Relaxed structures: R-3m MgCN2(01-12) on P-3m1 SnS2(0001)

6 cells of MgCN2(01-12) on 8 of SnS2(0001), with [2-1-10] along [1-100]; the film is strained by −2.1% and −3.5% in the plane and +3.9% along its normal. The learned potential PET-MAD placed the film on the substrate, for up to three pairs of terminations. DFT then relaxed up to 6 Å on each side of the interface, with the rest of the substrate held and the rest of the film rigid, and the same atoms of each slab alone.

The interface (42 C, 42 Mg, 84 N, 64 S and 32 Sn atoms), relaxed in r2SCAN+rVV10:
264
Lattice="0 6.3461 0 -14.6558 0 0 0 0 53.76" pbc="T T F"
S -12.822 1.06 6.665
S -9.158 1.06 6.665
S -5.494 1.06 6.665
S -1.83 1.06 6.665
S -14.654 4.234 6.665
S -10.99 4.234 6.665
S -7.326 4.234 6.665
S -3.662 4.234 6.665
Sn -14.654 0.003 8.129
Sn -10.99 0.003 8.129
Sn -7.326 0.003 8.129
Sn -3.662 0.003 8.129
Sn -12.822 3.176 8.129
Sn -9.158 3.176 8.129
Sn -5.494 3.176 8.129
Sn -1.83 3.176 8.129
S -10.992 2.118 9.592
S -7.328 2.118 9.592
S -3.664 2.118 9.592
S 0 2.118 9.592
S -12.824 5.291 9.592
S -9.16 5.291 9.592
S -5.496 5.291 9.592
S -1.832 5.291 9.592
S -12.824 1.058 12.589
S -9.16 1.058 12.589
S -5.496 1.058 12.589
S -1.832 1.058 12.589
S -10.992 4.231 12.589
S -7.328 4.231 12.589
S -3.664 4.231 12.589
S 0 4.231 12.589
Sn -10.992 0 14.053
Sn -7.328 0 14.053
Sn -3.664 0 14.053
Sn 0 0 14.053
Sn -12.824 3.173 14.053
Sn -9.16 3.173 14.053
Sn -5.496 3.173 14.053
Sn -1.832 3.173 14.053
S -10.992 2.115 15.517
S -7.328 2.115 15.517
S -3.664 2.115 15.517
S 0 2.115 15.517
S -12.824 5.288 15.517
S -9.16 5.288 15.517
S -5.496 5.288 15.517
S -1.832 5.288 15.517
S -12.824 1.058 18.517
S -9.16 1.058 18.517
S -5.496 1.058 18.517
S -1.832 1.058 18.517
S -10.992 4.231 18.517
S -7.328 4.231 18.517
S -3.664 4.231 18.517
S 0 4.231 18.517
Sn -10.992 0 19.981
Sn -7.328 0 19.981
Sn -3.664 0 19.981
Sn 0 0 19.981
Sn -12.824 3.173 19.981
Sn -9.16 3.173 19.981
Sn -5.496 3.173 19.981
Sn -1.832 3.173 19.981
S -10.992 2.115 21.445
S -7.328 2.115 21.445
S -3.664 2.115 21.445
S 0 2.115 21.445
S -12.824 5.288 21.445
S -9.16 5.288 21.445
S -5.496 5.288 21.445
S -1.832 5.288 21.445
S -12.829 1.033 24.428
S -1.838 1.025 24.425
S -9.178 1.081 24.447
S -5.491 1.069 24.438
S -10.987 4.223 24.437
S -7.335 4.187 24.419
S -3.679 4.235 24.443
S -0.009 4.254 24.436
Sn -7.336 6.326 25.846
Sn -3.667 0 25.91
Sn -0.004 0.001 25.922
Sn -12.831 3.163 25.867
Sn -9.16 3.177 25.93
Sn -5.505 3.167 25.919
Sn -1.841 3.153 25.865
Sn -11.002 6.332 25.903
S -0.008 2.11 27.321
S -9.132 5.286 27.34
S -5.543 5.281 27.335
S -11.042 2.104 27.363
S -7.325 2.086 27.391
S -3.633 2.106 27.362
S -12.809 5.266 27.381
S -1.854 5.265 27.383
N -9.865 0.514 29.969
N -4.978 0.528 29.969
N -0.094 0.507 29.977
N -9.866 3.694 29.971
N -4.977 3.677 29.97
N -0.095 3.697 29.974
C -13.635 0.511 30.445
C -8.751 0.511 30.44
C -3.864 0.524 30.441
C -13.636 3.693 30.443
C -8.751 3.693 30.44
C -3.863 3.679 30.443
Mg -11.116 2.103 30.514
Mg -6.246 2.102 30.512
Mg -11.122 5.276 30.538
Mg -6.219 5.275 30.532
Mg -1.358 5.275 30.505
Mg -1.337 2.101 30.55
N -12.498 0.518 30.927
N -7.615 0.507 30.924
N -2.729 0.518 30.926
N -12.5 3.686 30.927
N -7.614 3.694 30.922
N -2.728 3.683 30.929
N -10.71 2.105 32.62
N -5.827 2.104 32.618
N -0.94 2.104 32.634
N -10.711 5.278 32.628
N -5.824 5.277 32.625
N -0.943 5.277 32.618
Mg -12.067 0.515 33.127
Mg -7.182 0.514 33.126
Mg -2.297 0.512 33.129
Mg -12.067 3.687 33.128
Mg -7.181 3.686 33.127
Mg -2.298 3.688 33.128
C -14.503 2.099 33.174
C -9.62 2.099 33.164
C -4.737 2.099 33.163
C -14.508 5.272 33.163
C -9.619 5.272 33.169
C -4.734 5.272 33.169
N -13.41 2.094 33.714
N -8.527 2.093 33.709
N -3.645 2.093 33.709
N -13.415 5.267 33.708
N -8.526 5.266 33.711
N -3.641 5.266 33.713
N -11.532 0.556 35.265
N -6.646 0.556 35.265
N -1.761 0.556 35.265
N -11.532 3.729 35.265
N -6.646 3.729 35.265
N -1.761 3.729 35.265
C -10.46 0.469 35.836
C -5.575 0.469 35.836
C -0.69 0.469 35.836
Mg -12.901 2.057 35.836
Mg -8.016 2.057 35.836
Mg -3.131 2.057 35.836
C -10.46 3.642 35.836
C -5.575 3.642 35.836
C -0.69 3.642 35.836
Mg -12.901 5.23 35.836
Mg -8.016 5.23 35.836
Mg -3.131 5.23 35.836
N -14.275 0.383 36.407
N -9.39 0.383 36.407
N -4.505 0.383 36.407
N -14.275 3.556 36.407
N -9.39 3.556 36.407
N -4.505 3.556 36.407
N -12.533 2.143 37.977
N -7.648 2.143 37.977
N -2.763 2.143 37.977
N -12.533 5.316 37.977
N -7.648 5.316 37.977
N -2.763 5.316 37.977
Mg -13.903 0.47 38.549
Mg -9.018 0.47 38.549
Mg -4.132 0.47 38.549
C -11.462 2.055 38.548
C -6.577 2.055 38.548
C -1.691 2.055 38.548
Mg -13.903 3.643 38.549
Mg -9.018 3.643 38.549
Mg -4.132 3.643 38.549
C -11.462 5.228 38.548
C -6.577 5.228 38.548
C -1.691 5.228 38.548
N -10.391 1.969 39.119
N -5.506 1.969 39.119
N -0.621 1.969 39.119
N -10.391 5.142 39.119
N -5.506 5.142 39.119
N -0.621 5.142 39.119
N -13.535 0.556 40.69
N -8.65 0.556 40.69
N -3.764 0.556 40.69
N -13.535 3.729 40.69
N -8.65 3.729 40.69
N -3.764 3.729 40.69
C -12.463 0.469 41.261
C -7.578 0.469 41.261
C -2.693 0.469 41.261
Mg -10.019 2.057 41.261
Mg -5.134 2.057 41.261
Mg -0.248 2.057 41.261
C -12.463 3.642 41.261
C -7.578 3.642 41.261
C -2.693 3.642 41.261
Mg -10.019 5.23 41.261
Mg -5.134 5.23 41.261
Mg -0.248 5.23 41.261
N -11.393 0.383 41.832
N -6.508 0.383 41.832
N -1.622 0.383 41.832
N -11.393 3.556 41.832
N -6.508 3.556 41.832
N -1.622 3.556 41.832
N -14.376 2.02 43.375
N -9.491 2.02 43.375
N -4.606 2.02 43.375
N -14.376 5.193 43.375
N -9.491 5.193 43.375
N -4.606 5.193 43.375
C -13.286 2.016 43.917
C -8.4 2.016 43.917
C -3.515 2.016 43.917
C -13.286 5.189 43.917
C -8.4 5.189 43.917
C -3.515 5.189 43.917
Mg -10.836 0.427 43.966
Mg -5.951 0.427 43.966
Mg -1.065 0.427 43.966
Mg -10.836 3.6 43.966
Mg -5.951 3.6 43.966
Mg -1.065 3.6 43.966
N -12.2 2.012 44.463
N -7.314 2.012 44.463
N -2.429 2.012 44.463
N -12.2 5.185 44.463
N -7.314 5.185 44.463
N -2.429 5.185 44.463
N -10.397 0.427 46.163
N -5.512 0.427 46.163
N -0.627 0.427 46.163
N -10.397 3.601 46.163
N -5.512 3.601 46.163
N -0.627 3.601 46.163
Mg -11.794 2.014 46.553
Mg -6.908 2.014 46.553
Mg -2.023 2.014 46.553
Mg -11.794 5.187 46.553
Mg -6.908 5.187 46.553
Mg -2.023 5.187 46.553
C -14.153 0.429 46.663
C -9.267 0.429 46.663
C -4.382 0.429 46.663
C -14.153 3.602 46.663
C -9.267 3.602 46.663
C -4.382 3.602 46.663
N -13.041 0.429 47.134
N -8.156 0.429 47.134
N -3.271 0.429 47.134
N -13.041 3.602 47.134
N -8.156 3.602 47.134
N -3.271 3.602 47.134

The strained slab of R-3m MgCN2(01-12) alone (42 C, 42 Mg and 84 N atoms), relaxed in r2SCAN+rVV10:
168
Lattice="0 6.3461 0 -14.6558 0 0 0 0 30.24" pbc="T T F"
N -9.847 0.515 6.509
N -4.961 0.516 6.509
N -0.076 0.516 6.509
N -9.847 3.689 6.509
N -4.961 3.689 6.509
N -0.076 3.689 6.509
C -13.62 0.515 6.99
C -8.735 0.515 6.99
C -3.849 0.515 6.99
C -13.62 3.688 6.99
C -8.735 3.688 6.99
C -3.849 3.688 6.99
Mg -11.087 2.102 7.118
Mg -6.201 2.102 7.118
Mg -1.316 2.102 7.118
Mg -11.087 5.275 7.118
Mg -6.201 5.275 7.118
Mg -1.316 5.275 7.118
N -12.488 0.515 7.49
N -7.603 0.515 7.49
N -2.717 0.515 7.49
N -12.488 3.688 7.49
N -7.603 3.688 7.49
N -2.717 3.688 7.49
N -10.693 2.105 9.2
N -5.808 2.105 9.2
N -0.922 2.105 9.2
N -10.693 5.278 9.2
N -5.808 5.278 9.2
N -0.922 5.278 9.2
Mg -12.053 0.515 9.701
Mg -7.167 0.515 9.701
Mg -2.282 0.515 9.701
C -14.487 2.1 9.743
C -9.601 2.1 9.743
C -4.716 2.1 9.743
Mg -12.053 3.688 9.701
Mg -7.167 3.688 9.701
Mg -2.282 3.688 9.701
C -14.487 5.273 9.743
C -9.601 5.273 9.743
C -4.716 5.273 9.743
N -13.394 2.094 10.285
N -8.509 2.094 10.285
N -3.623 2.094 10.285
N -13.394 5.267 10.285
N -8.509 5.267 10.285
N -3.623 5.267 10.285
N -11.506 0.559 11.837
N -6.621 0.559 11.837
N -1.736 0.559 11.837
N -11.506 3.732 11.837
N -6.621 3.732 11.837
N -1.736 3.732 11.837
C -10.435 0.472 12.408
C -5.55 0.472 12.408
C -0.664 0.472 12.408
Mg -12.876 2.06 12.409
Mg -7.99 2.06 12.409
Mg -3.105 2.06 12.409
C -10.435 3.645 12.408
C -5.55 3.645 12.408
C -0.664 3.645 12.408
Mg -12.876 5.233 12.409
Mg -7.99 5.233 12.409
Mg -3.105 5.233 12.409
N -14.249 0.385 12.979
N -9.364 0.385 12.979
N -4.479 0.385 12.979
N -14.249 3.559 12.979
N -9.364 3.559 12.979
N -4.479 3.559 12.979
N -12.508 2.146 14.549
N -7.622 2.146 14.549
N -2.737 2.146 14.549
N -12.508 5.319 14.549
N -7.622 5.319 14.549
N -2.737 5.319 14.549
Mg -13.877 0.473 15.121
Mg -8.992 0.473 15.121
Mg -4.107 0.473 15.121
C -11.436 2.058 15.121
C -6.551 2.058 15.121
C -1.666 2.058 15.121
Mg -13.877 3.646 15.121
Mg -8.992 3.646 15.121
Mg -4.107 3.646 15.121
C -11.436 5.231 15.121
C -6.551 5.231 15.121
C -1.666 5.231 15.121
N -10.366 1.972 15.692
N -5.481 1.972 15.692
N -0.595 1.972 15.692
N -10.366 5.145 15.692
N -5.481 5.145 15.692
N -0.595 5.145 15.692
N -13.509 0.559 17.262
N -8.624 0.559 17.262
N -3.739 0.559 17.262
N -13.509 3.732 17.262
N -8.624 3.732 17.262
N -3.739 3.732 17.262
C -12.438 0.472 17.833
C -7.553 0.472 17.833
C -2.667 0.472 17.833
Mg -9.993 2.06 17.833
Mg -5.108 2.06 17.833
Mg -0.223 2.06 17.833
C -12.438 3.645 17.833
C -7.553 3.645 17.833
C -2.667 3.645 17.833
Mg -9.993 5.233 17.833
Mg -5.108 5.233 17.833
Mg -0.223 5.233 17.833
N -11.367 0.385 18.404
N -6.482 0.385 18.404
N -1.597 0.385 18.404
N -11.367 3.559 18.404
N -6.482 3.559 18.404
N -1.597 3.559 18.404
N -14.351 2.023 19.947
N -9.465 2.023 19.947
N -4.58 2.023 19.947
N -14.351 5.196 19.947
N -9.465 5.196 19.947
N -4.58 5.196 19.947
Mg -10.81 0.43 20.538
Mg -5.925 0.43 20.538
Mg -1.04 0.43 20.538
C -13.26 2.019 20.489
C -8.375 2.019 20.489
C -3.489 2.019 20.489
Mg -10.81 3.603 20.538
Mg -5.925 3.603 20.538
Mg -1.04 3.603 20.538
C -13.26 5.192 20.489
C -8.375 5.192 20.489
C -3.489 5.192 20.489
N -12.174 2.015 21.035
N -7.289 2.015 21.035
N -2.403 2.015 21.035
N -12.174 5.188 21.035
N -7.289 5.188 21.035
N -2.403 5.188 21.035
N -10.372 0.43 22.735
N -5.486 0.43 22.735
N -0.601 0.43 22.735
N -10.372 3.604 22.735
N -5.486 3.604 22.735
N -0.601 3.604 22.735
Mg -11.768 2.017 23.125
Mg -6.883 2.017 23.125
Mg -1.997 2.017 23.125
Mg -11.768 5.19 23.125
Mg -6.883 5.19 23.125
Mg -1.997 5.19 23.125
C -14.127 0.432 23.235
C -9.242 0.432 23.235
C -4.356 0.432 23.235
C -14.127 3.605 23.235
C -9.242 3.605 23.235
C -4.356 3.605 23.235
N -13.016 0.432 23.706
N -8.13 0.432 23.706
N -3.245 0.432 23.706
N -13.016 3.605 23.706
N -8.13 3.605 23.706
N -3.245 3.605 23.706
